Relaxed structures from a DFT study of gaseous MoOCl; name: chlorooxomolybdenum

They can include metastable forms and fragments. An ion may have rearranged or come apart. Learned potentials proposed many of the starting structures.

The neutral form of MoOCl (1 Cl, 1 Mo and 1 O atoms, quartet), relaxed in ωB97X-D3(BJ):
3
pbc="F F F"
Mo 0.135 -0.389 0.337
O 1.688 0.2 0.35
Cl -1.823 0.189 -0.687

The cation of MoOCl (1 Cl, 1 Mo and 1 O atoms, charge +1, triplet), relaxed in ωB97X-D3(BJ):
3
pbc="F F F"
Mo 0.106 -0.348 0.548
O 1.541 0.276 0.169
Cl -1.647 0.071 -0.717

The anion of MoOCl (1 Cl, 1 Mo and 1 O atoms, charge -1, triplet), relaxed in ωB97X-D3(BJ):
3
pbc="F F F"
Mo 0.126 -0.274 0.448
O 1.731 0.226 0.314
Cl -1.857 0.049 -0.762
